Relaxed structures from a DFT study of the etch step (*O)3SiF + SF4(g) → (*O)2SiF2 + *OSF3 (SF4 breaking the Si-O back bond) on amorphous SiO2 with 4.1 OH per nm²

They can include metastable forms, forms that only their symmetry keeps from distorting, and reference structures, such as a clean host or a free molecule. Many lattices were held, and may come from another functional. Learned potentials proposed many of the starting structures, and made any amorphous part.

A slab (5 F, 11 H, 59 O, 1 S and 29 Si atoms), relaxed in r2SCAN+rVV10 with the first 34 atoms held:
105
Lattice="12.0481 0 0 -0.1842 12.0409 0 0 0 25" pbc="T T F"
H 6.495 8.504 6
H 1.397 2.37 6.221
H 5.891 4.253 6.189
H 11.44 11.547 6.235
O 0.269 11.591 6.618
O 0.771 2.226 6.933
O 8.161 3.645 7.092
H 10.633 4.226 7.212
Si 6.606 3.958 7.436
Si 6.571 8.685 7.449
Si 0.771 0.764 7.654
O 7.192 10.182 7.744
H 2.94 4.14 7.884
Si 9.444 3.98 8.027
O 5.941 2.668 8.148
O 7.549 7.546 8.092
O 5.076 8.57 8.086
O 2.237 0.405 8.21
O 6.488 5.182 8.481
O 9.145 0.083 8.704
O 11.695 0.874 8.784
O 9.067 5.368 8.81
O 3.884 10.753 8.875
O 9.703 2.679 8.951
Si 7.654 6.183 8.968
Si 7.948 10.878 9.001
Si 3.326 0.06 9.347
Si 10.2 1.178 9.301
Si 4.285 9.267 9.312
O 8.806 9.659 9.647
O 2.968 8.441 9.835
O 6.863 11.426 10.101
O 5.329 9.28 10.562
O 2.308 11.819 10.685
Si 2.93 4.271 9.353
O 2.953 5.869 9.499
Si 5.331 2.522 9.636
O 4.486 1.147 9.651
O 4.303 3.704 9.997
O 1.697 3.589 10.191
O 7.34 6.478 10.521
O 6.613 2.72 10.616
Si 2.858 7.025 10.594
O 10.237 1.04 10.906
Si 9.298 9.532 11.19
O 1.447 6.807 11.362
O 10.859 9.856 11.376
O 4.162 7.035 11.572
Si 1.253 3.256 11.73
Si 7.162 11.507 11.717
O 11.69 3.066 11.789
O 8.99 8.064 11.763
Si 7.509 2.52 11.927
O 9.013 3.118 11.93
Si 4.988 8.407 11.917
Si 7.692 7.121 11.954
O 8.473 10.632 12.031
Si 2.054 0.285 12.15
Si 10.361 2.18 12.057
O 7.667 0.964 12.197
O 2.012 1.91 12.25
O 0.361 11.787 12.292
O 6.421 7.977 12.52
O 1.641 4.535 12.678
Si 11.665 10.406 12.662
F 5.02 1.802 12.77
Si 1.204 6.099 12.803
O 6.048 11.004 12.776
O 4.009 9.237 12.897
F 4.453 3.999 12.954
O 8.041 5.987 13.033
O 0.655 9.23 13.054
O 6.777 3.299 13.224
O 2.786 11.612 13.281
O 11.732 6.192 13.375
O 10.407 1.456 13.491
O 2.049 7.048 13.844
S 5.383 3.116 13.861
O 10.697 10.839 13.894
Si 3.452 10.31 13.98
Si 1.321 8.447 14.313
Si 6.196 10.918 14.414
Si 10.766 0.289 14.552
Si 8.389 6.089 14.617
F 5.649 4.518 14.797
O 9.697 7.033 14.841
Si 11.259 6.671 14.878
O 2.39 9.494 14.924
O 7.182 9.773 14.943
O 4.666 10.775 14.932
O 7.002 0.265 14.99
H 7.013 8.819 15.007
O 8.662 4.575 15.098
O 0.123 0.736 15.235
O 0.12 7.971 15.3
H 6.359 6.399 15.413
O 7.189 6.891 15.39
O 9.597 0.218 15.664
H 9.223 4.428 15.865
H 0.456 0.208 15.965
O 11.424 5.476 15.969
Si 8.109 0.574 16.118
H 0.254 5.227 16.267
F 8.005 2.109 16.453
F 7.604 11.841 17.447

A slab (5 F, 11 H, 59 O, 1 S and 29 Si atoms), relaxed in r2SCAN+rVV10 with the first 34 atoms held:
105
Lattice="12.0481 0 0 -0.1842 12.0409 0 0 0 25" pbc="T T F"
H 6.495 8.504 6
H 1.397 2.37 6.221
H 5.891 4.253 6.189
H 11.44 11.547 6.236
O 0.269 11.59 6.618
O 0.771 2.226 6.933
O 8.161 3.645 7.092
H 10.634 4.226 7.212
Si 6.606 3.958 7.436
Si 6.571 8.685 7.449
Si 0.771 0.764 7.654
O 7.192 10.182 7.744
H 2.94 4.14 7.884
Si 9.444 3.98 8.027
O 5.941 2.668 8.148
O 7.549 7.546 8.092
O 5.076 8.57 8.086
O 2.237 0.405 8.21
O 6.488 5.182 8.481
O 9.145 0.083 8.704
O 11.695 0.874 8.784
O 9.067 5.368 8.81
O 3.884 10.753 8.875
O 9.703 2.679 8.951
Si 7.654 6.183 8.968
Si 7.948 10.878 9
Si 3.326 0.06 9.346
Si 10.2 1.178 9.301
Si 4.285 9.267 9.312
O 8.806 9.659 9.647
O 2.968 8.441 9.835
O 6.863 11.426 10.101
O 5.329 9.28 10.562
O 2.308 11.819 10.685
Si 2.935 4.265 9.357
O 2.959 5.863 9.5
O 4.488 1.145 9.645
Si 5.336 2.516 9.633
O 4.308 3.698 10.016
O 1.7 3.581 10.192
O 7.348 6.482 10.521
O 6.644 2.713 10.576
Si 2.862 7.023 10.592
O 10.234 1.049 10.908
Si 9.303 9.546 11.19
O 1.453 6.797 11.363
O 10.866 9.862 11.371
O 4.169 7.028 11.566
Si 1.256 3.249 11.734
Si 7.161 11.516 11.72
O 11.691 3.071 11.802
O 8.992 8.082 11.77
Si 7.501 2.531 11.917
Si 4.994 8.402 11.917
O 9.008 3.117 11.956
Si 7.704 7.126 11.953
O 8.487 10.659 12.024
Si 10.361 2.181 12.067
Si 2.062 0.277 12.155
O 7.637 0.977 12.208
O 2.011 1.903 12.255
O 0.371 11.778 12.301
O 6.425 7.967 12.522
F 4.937 1.873 12.619
O 1.677 4.525 12.676
Si 11.671 10.398 12.664
Si 1.218 6.087 12.805
O 6.058 10.992 12.78
O 4.012 9.225 12.898
O 8.074 5.988 13.019
O 6.687 3.356 13.136
O 0.654 9.215 13.052
O 2.801 11.606 13.281
S 5.16 3.426 13.395
O 11.746 6.162 13.376
O 10.41 1.444 13.493
O 2.059 7.039 13.845
O 10.702 10.829 13.895
Si 3.459 10.299 13.983
F 5.402 4.853 14.301
Si 1.321 8.435 14.314
Si 6.208 10.899 14.419
Si 10.777 0.279 14.554
Si 8.385 6.049 14.612
F 5.009 2.669 14.755
Si 11.287 6.619 14.894
O 9.716 6.94 14.888
O 2.388 9.487 14.922
O 7.19 9.745 14.938
O 4.676 10.756 14.935
O 7.025 0.235 15.003
O 8.569 4.506 15.039
H 7.024 8.791 14.996
O 0.139 0.728 15.224
H 6.336 6.428 15.306
O 0.12 7.948 15.296
O 7.192 6.869 15.379
O 9.618 0.207 15.675
H 8.848 4.259 15.924
H 0.474 0.212 15.961
O 11.517 5.428 15.973
Si 8.127 0.556 16.126
H 0.359 5.223 16.268
F 8.028 2.093 16.467
F 7.628 11.829 17.46
